Relaxed structures from a DFT study of a free-standing 0.19 nm thick (100) film of Rh (Fm-3m); 1 atomic layer

They can include metastable forms, forms that only their symmetry keeps from distorting, and reference structures, such as a clean host or a free molecule. Many lattices were held, and may come from another functional.

A film (1 Rh atom), relaxed in PBEsol:
1
Lattice="2.6902 0 0 0 2.6902 0 0 0 15" pbc="T T F"
Rh 0 0 7.5

A film (1 Rh atom), relaxed in r2SCAN:
1
Lattice="2.6902 0 0 0 2.6902 0 0 0 15" pbc="T T F"
Rh 0 0 7.5

A film (1 Rh atom, net moment 1.6 μB), relaxed in r2SCAN:
1
Lattice="2.6902 0 0 0 2.6902 0 0 0 15" pbc="T T F"
Rh 0 0 7.5
